Relaxed surfaces of ReCo2 (Fd-3m)

Miller indices refer to the conventional cell with roughly a = 6.6 Å. A slab's termination, or an adsorbate's site, needn't be the most stable one. Unless it was free, the lattice is the bulk crystal's, which may come from another functional.

A (100) slab (16 Co and 8 Re atoms, net moment 29.7 μB), relaxed in r2SCAN with the first 8 atoms held:
24
Lattice="4.65 0 0 0 4.65 0 0 0 27.6722" pbc="T T F"
Co 0 0 12.192
Co 2.325 0 12.192
Re 3.488 2.325 13.014
Co 1.163 1.163 13.836
Co 1.163 3.488 13.836
Re 3.488 0 14.658
Co 0 2.325 15.48
Co 2.325 2.325 15.48
Co 1.163 0.559 7.439
Re 3.488 0.022 8.429
Co 0.022 2.381 8.673
Co 2.303 2.381 8.673
Re 1.163 4.627 9.836
Co 3.488 1.206 10.521
Co 3.488 3.428 10.552
Re 1.163 2.323 11.402
Re 1.163 4.648 16.27
Co 3.488 1.103 17.12
Co 3.488 3.531 17.152
Re 1.163 2.302 17.836
Co 0.022 0.056 18.999
Co 2.303 0.056 18.999
Re 3.488 2.347 19.243
Co 1.163 2.884 20.234

A (100) slab (16 Co and 8 Re atoms, net moment 30 μB), relaxed in r2SCAN with the first 9 atoms held:
24
Lattice="4.65 0 0 0 4.65 0 0 0 26.8502" pbc="T T F"
Co 1.163 1.163 11.37
Co 1.163 3.488 11.37
Re 3.488 0 12.192
Co 0 2.325 13.014
Co 2.325 2.325 13.014
Re 1.163 0 13.836
Co 3.488 1.163 14.658
Co 3.488 3.488 14.658
Re 1.163 2.325 15.48
Re 1.163 0 7.664
Co 3.488 1.203 7.954
Co 3.488 3.447 7.954
Re 1.163 2.325 8.946
Co 2.371 0 9.732
Co 4.604 0 9.732
Re 3.488 2.325 10.587
Co 0.024 0 16.295
Co 2.301 0 16.295
Re 3.488 2.325 17.11
Co 1.163 1.163 18.036
Co 1.163 3.487 18.036
Re 3.488 0 18.522
Co 2.398 2.325 19.598
Co 4.577 2.325 19.598

A (110) slab (20 Co and 10 Re atoms, net moment 39 μB), relaxed in r2SCAN with the first 8 atoms held:
30
Lattice="4.65 0 0 0 6.5761 0 0 0 26.145" pbc="T T F"
Co 3.488 1.644 11.91
Co 1.163 4.932 11.91
Co 0 0 13.073
Co 2.325 0 13.073
Re 1.163 2.466 13.073
Re 3.488 4.11 13.073
Co 3.488 1.644 14.235
Co 1.163 4.932 14.235
Co 3.488 1.969 7.322
Co 0.01 6.551 8.296
Co 2.315 6.551 8.296
Re 1.163 2.486 8.675
Re 3.488 4.053 8.716
Co 1.163 4.924 9.456
Co 3.488 1.546 9.563
Re 1.163 0.809 10.743
Co 0.003 3.291 10.8
Co 2.322 3.291 10.8
Re 3.488 5.756 10.754
Co 0.003 3.291 15.345
Co 2.322 3.291 15.345
Re 1.163 0.809 15.402
Re 3.488 5.756 15.391
Co 3.488 1.546 16.582
Co 1.163 4.924 16.689
Re 3.488 4.053 17.43
Re 1.163 2.486 17.47
Co 0.01 6.551 17.849
Co 2.315 6.551 17.849
Co 3.488 1.969 18.823

A (311) slab (48 Co and 24 Re atoms, net moment 90.1 μB), relaxed in r2SCAN with the first 26 atoms held:
72
Lattice="4.65 0 0 0 15.4224 0 0 0 26.4166" pbc="T T F"
Co 1.163 3.856 11.226
Co 3.488 11.567 11.226
Re 3.488 7.361 11.969
Re 1.163 15.072 11.969
Co 0 2.103 12.217
Co 2.325 2.103 12.217
Co 1.163 5.959 12.217
Co 0 9.814 12.217
Co 2.325 9.814 12.217
Co 3.488 13.67 12.217
Re 3.488 4.557 12.465
Re 1.163 12.268 12.465
Co 3.488 0.351 13.208
Co 1.163 8.062 13.208
Re 1.163 3.856 13.952
Re 3.488 11.567 13.952
Co 3.488 2.454 14.2
Co 0 6.309 14.2
Co 2.325 6.309 14.2
Co 1.163 10.165 14.2
Co 0 14.02 14.2
Co 2.325 14.02 14.2
Re 1.163 1.052 14.448
Re 3.488 8.763 14.448
Co 3.488 4.557 15.191
Co 1.163 12.268 15.191
Co 3.488 3.248 7.324
Co 3.488 5.302 8.119
Co 2.328 1.447 8.172
Co 4.647 1.447 8.172
Co 0.031 9.324 8.192
Co 2.294 9.324 8.192
Co 1.163 12.648 8.186
Re 1.163 6.643 8.345
Re 3.488 14.342 8.341
Re 1.163 3.894 8.672
Re 3.488 11.596 8.74
Co 1.163 15.018 9.033
Co 3.488 7.445 9.071
Re 3.488 3.139 9.974
Re 1.163 10.851 10.049
Co 1.163 1.672 10.2
Co 2.367 5.623 10.233
Co 4.608 5.623 10.233
Co 3.488 9.416 10.213
Co 0.043 13.335 10.239
Co 2.282 13.335 10.239
Re 3.488 0.324 10.457
Re 1.163 8.037 10.469
Re 3.488 0.376 15.948
Re 1.163 8.088 15.959
Co 0.042 2.79 16.183
Co 2.283 2.79 16.183
Co 3.488 6.74 16.216
Co 2.369 10.5 16.177
Co 4.607 10.5 16.177
Co 1.163 14.418 16.204
Re 1.163 5.274 16.442
Re 3.488 12.984 16.368
Co 1.163 0.967 17.346
Co 3.488 8.816 17.384
Re 3.488 4.519 17.745
Re 1.163 12.239 17.677
Re 3.488 1.77 18.072
Re 1.163 9.492 18.076
Co 0.003 6.965 18.244
Co 2.322 6.965 18.244
Co 3.488 11.187 18.231
Co 2.356 14.511 18.225
Co 4.619 14.511 18.225
Co 1.163 3.11 18.298
Co 1.163 5.164 19.092

A (111) slab (12 Co and 6 Re atoms, net moment 22.3 μB), relaxed in r2SCAN with the first 6 atoms held:
18
Lattice="4.65 0 0 -2.325 4.027 0 0 0 24.4864" pbc="T T F"
Re -1.163 3.356 11.057
Co 3.488 0.671 11.531
Re 1.163 2.014 12.006
Co 0 0 13.43
Co 2.325 0 13.43
Co -1.163 2.014 13.43
Co 1.163 2.014 7.537
Re 3.488 0.671 7.615
Re -1.163 3.356 8.284
Co 0.025 1.357 9.631
Co 2.3 1.357 9.631
Co 1.163 3.327 9.631
Re 1.163 2.014 14.857
Co -1.163 3.356 15.358
Re 3.488 0.671 15.749
Co 1.163 0.693 17.217
Co 0.018 2.674 17.217
Co 2.307 2.674 17.217

A (211) slab (64 Co and 32 Re atoms, net moment 118.6 μB), relaxed in r2SCAN with the first 28 atoms held:
96
Lattice="4.65 0 0 0 22.7803 0 0 0 25.2588" pbc="T T F"
Co 0 1.898 11.287
Co 2.325 1.898 11.287
Co 0 13.289 11.287
Co 2.325 13.289 11.287
Co 1.163 0 11.958
Re 1.163 4.271 11.958
Co 3.488 5.695 11.958
Re 1.163 7.119 11.958
Co 1.163 11.39 11.958
Re 1.163 15.661 11.958
Co 3.488 17.085 11.958
Re 1.163 18.509 11.958
Co 0 9.492 12.629
Co 2.325 9.492 12.629
Co 0 20.882 12.629
Co 2.325 20.882 12.629
Re 3.488 0.475 13.301
Co 1.163 1.898 13.301
Re 3.488 3.322 13.301
Co 3.488 7.593 13.301
Re 3.488 11.865 13.301
Co 1.163 13.289 13.301
Re 3.488 14.712 13.301
Co 3.488 18.984 13.301
Co 0 5.695 13.972
Co 2.325 5.695 13.972
Co 0 17.085 13.972
Co 2.325 17.085 13.972
Co 0.012 2.337 7.291
Co 2.313 2.337 7.291
Co 3.488 0.109 7.839
Co 1.163 5.355 7.815
Co 3.488 11.487 7.925
Co 1.163 16.802 7.853
Re 3.488 4.348 8.209
Re 3.488 7.05 8.261
Re 3.488 15.775 8.279
Re 3.488 18.433 8.267
Co 2.332 9.588 8.548
Co 4.643 9.588 8.548
Co 2.335 20.958 8.517
Co 4.64 20.958 8.517
Co 1.163 7.597 9.029
Co 3.488 13.365 9.079
Co 1.163 19 9.069
Co 3.488 1.861 9.236
Re 1.163 0.467 9.344
Re 1.163 3.304 9.39
Re 1.163 11.892 9.436
Re 1.163 14.677 9.374
Co 0.046 5.744 9.974
Co 2.279 5.744 9.974
Co 0.046 17.116 9.96
Co 2.279 17.116 9.96
Co 3.488 3.803 10.645
Re 3.488 8.06 10.603
Co 1.163 9.425 10.571
Re 3.488 10.948 10.597
Re 3.488 19.449 10.619
Co 1.163 20.849 10.554
Re 3.488 22.312 10.594
Co 3.488 15.182 10.67
Co 1.163 3.79 14.614
Re 1.163 10.925 14.64
Co 1.163 15.191 14.589
Re 1.163 8.061 14.665
Co 3.488 9.524 14.705
Re 1.163 19.426 14.661
Co 3.488 20.949 14.688
Re 1.163 22.313 14.656
Co 2.371 1.85 15.285
Co 4.604 1.85 15.285
Co 2.371 13.257 15.299
Co 4.604 13.257 15.299
Re 3.488 18.482 15.822
Re 3.488 4.289 15.868
Re 3.488 7.126 15.915
Re 3.488 15.697 15.885
Co 1.163 5.733 16.023
Co 3.488 11.374 16.19
Co 1.163 17.008 16.18
Co 3.488 22.776 16.23
Co 0.01 9.416 16.742
Co 2.315 9.416 16.742
Co 0.007 20.786 16.711
Co 2.318 20.786 16.711
Re 1.163 0.543 16.998
Re 1.163 3.246 17.05
Re 1.163 11.941 16.992
Re 1.163 14.599 16.98
Co 1.163 18.887 17.334
Co 3.488 2.238 17.443
Co 1.163 7.484 17.42
Co 3.488 13.572 17.406
Co 2.337 5.257 17.967
Co 4.638 5.257 17.967

A (331) slab (56 Co and 28 Re atoms, net moment 104.2 μB), relaxed in r2SCAN with the first 30 atoms held:
84
Lattice="9.3 0 0 2.325 10.1345 0 0 0 25.0807" pbc="T T F"
Co 2.325 1.6 11.032
Co 4.65 1.6 11.032
Co 6.975 1.6 11.032
Co 9.3 1.6 11.032
Co 5.813 6.667 11.032
Co 10.463 6.667 11.032
Re 5.813 9.334 11.597
Re 10.463 9.334 11.597
Co 3.488 3.467 11.786
Co 8.138 3.467 11.786
Re 3.488 7.734 11.975
Re 8.138 7.734 11.975
Co 1.163 0.267 12.54
Co 5.813 0.267 12.54
Co 2.325 5.334 12.54
Co 4.65 5.334 12.54
Co 6.975 5.334 12.54
Co 9.3 5.334 12.54
Re 1.163 2.934 13.106
Re 5.813 2.934 13.106
Co 5.813 7.201 13.295
Co 10.463 7.201 13.295
Re 3.488 1.333 13.483
Re 8.138 1.333 13.483
Co 3.488 4 14.049
Co 8.138 4 14.049
Co 2.325 9.068 14.049
Co 4.65 9.068 14.049
Co 6.975 9.068 14.049
Co 9.3 9.068 14.049
Co 3.743 1.931 7.31
Co 2.305 4.064 7.85
Co 4.677 4.095 7.887
Co 6.949 4.124 7.921
Co 9.33 4.12 7.945
Re 3.477 6.359 7.904
Re 8.143 6.407 7.911
Co 3.619 9.635 7.941
Co 7.955 9.665 7.911
Co 5.823 5.998 8.702
Co 10.461 5.983 8.708
Re 1.173 1.845 8.808
Re 5.827 1.849 8.814
Re 3.475 0.325 9.152
Re 8.138 0.319 9.168
Co 8.137 2.875 9.387
Co 2.299 8.009 9.382
Co 4.673 8 9.38
Co 6.953 8.009 9.381
Co 9.335 8.031 9.356
Co 3.465 2.984 9.469
Re 3.49 5.582 10.162
Re 8.139 5.599 10.172
Co 3.478 9.773 10.277
Co 8.144 9.777 10.272
Re 1.156 3.953 10.513
Re 5.819 3.964 10.519
Re 3.494 6.715 14.568
Re 8.131 6.704 14.561
Co 1.172 0.894 14.803
Co 5.806 0.891 14.809
Re 5.811 5.069 14.909
Re 10.46 5.086 14.918
Co 10.485 7.684 15.612
Co 4.615 2.637 15.725
Co 2.351 2.659 15.699
Co 6.997 2.659 15.7
Co 9.277 2.668 15.701
Co 5.814 7.793 15.694
Re 3.487 0.214 15.913
Re 8.15 0.208 15.929
Re 3.478 8.823 16.273
Re 8.123 8.819 16.267
Co 3.489 4.685 16.372
Co 8.127 4.67 16.378
Co 1.031 1.033 17.14
Co 4.62 6.548 17.136
Co 5.995 1.003 17.169
Re 1.173 4.309 17.176
Re 5.807 4.261 17.169
Co 7.001 6.544 17.159
Co 2.345 6.604 17.231
Co 9.273 6.573 17.193
Co 10.207 8.736 17.77

A (210) slab (56 Co and 28 Re atoms, net moment 106.7 μB), relaxed in r2SCAN with the first 32 atoms held:
84
Lattice="8.0541 0 0 -2.6847 12.0063 0 0 0 24.8133" pbc="T T F"
Re 6.712 1.501 10.569
Re 1.342 7.504 10.569
Co 1.342 1.201 10.936
Co 6.712 4.202 10.936
Co 4.027 7.204 10.936
Co 1.342 10.205 10.936
Re 4.027 0.9 11.304
Re -1.342 6.904 11.304
Co 0.671 5.103 11.671
Co 4.698 5.103 11.671
Co -0.671 11.106 11.671
Co 3.356 11.106 11.671
Re 2.685 3.302 12.039
Re 5.369 9.305 12.039
Co 0 0 12.407
Co 5.369 3.002 12.407
Co 2.685 6.003 12.407
Co 0 9.005 12.407
Re 0 2.701 12.774
Re 2.685 8.705 12.774
Co 2.014 0.9 13.142
Co 6.041 0.9 13.142
Co 0.671 6.904 13.142
Co 4.698 6.904 13.142
Re 6.712 5.103 13.509
Re 1.342 11.106 13.509
Co 4.027 1.801 13.877
Co 1.342 4.803 13.877
Co -1.342 7.804 13.877
Co 4.027 10.806 13.877
Re 4.027 4.502 14.245
Re -1.342 10.506 14.245
Co -1.966 11.668 7.226
Co 1.623 11.369 7.334
Co 6.726 0.539 7.886
Co -1.065 9.768 7.936
Re 1.338 3.936 8.035
Co 4.035 3.986 8.008
Co 1.442 6.542 8.011
Re 4.004 9.972 7.978
Co 4.697 1.525 8.485
Co 0.66 1.519 8.572
Re 6.741 3.244 8.649
Co 3.435 7.395 8.581
Co -0.619 7.492 8.563
Re 1.449 9.245 8.602
Co 2.716 2.34 9.342
Co -0.073 5.42 9.34
Re 5.405 5.712 9.305
Co 5.421 8.378 9.328
Re -0.041 11.71 9.251
Co 2.671 11.505 9.451
Re 2.663 5.105 9.88
Re 5.353 11.096 9.855
Co 4.648 3.267 10.157
Co -0.7 9.256 10.178
Co 3.399 9.27 10.241
Co 0.714 3.282 10.268
Co 1.971 2.721 14.545
Co 4.655 8.739 14.572
Co 0.7 8.754 14.635
Co 6.09 2.736 14.656
Re 0.022 0.898 14.933
Re 2.701 6.914 14.958
Co 5.383 6.504 15.362
Re 5.334 0.291 15.508
Co 2.758 0.583 15.473
Co -0.032 3.663 15.471
Co 2.633 9.631 15.486
Re 0.041 6.299 15.562
Re 3.998 2.759 16.164
Co 2.025 4.484 16.241
Re -1.449 8.764 16.212
Co 4.619 10.614 16.232
Co 6.042 4.478 16.328
Co 0.619 10.518 16.25
Co 6.704 2.018 16.805
Re 1.346 2.068 16.778
Re 4.05 8.037 16.836
Co -1.442 11.468 16.802
Co 4.013 5.465 16.927
Co 1.065 8.241 16.878
Co 6.431 6.641 17.479
Co 1.966 6.342 17.587
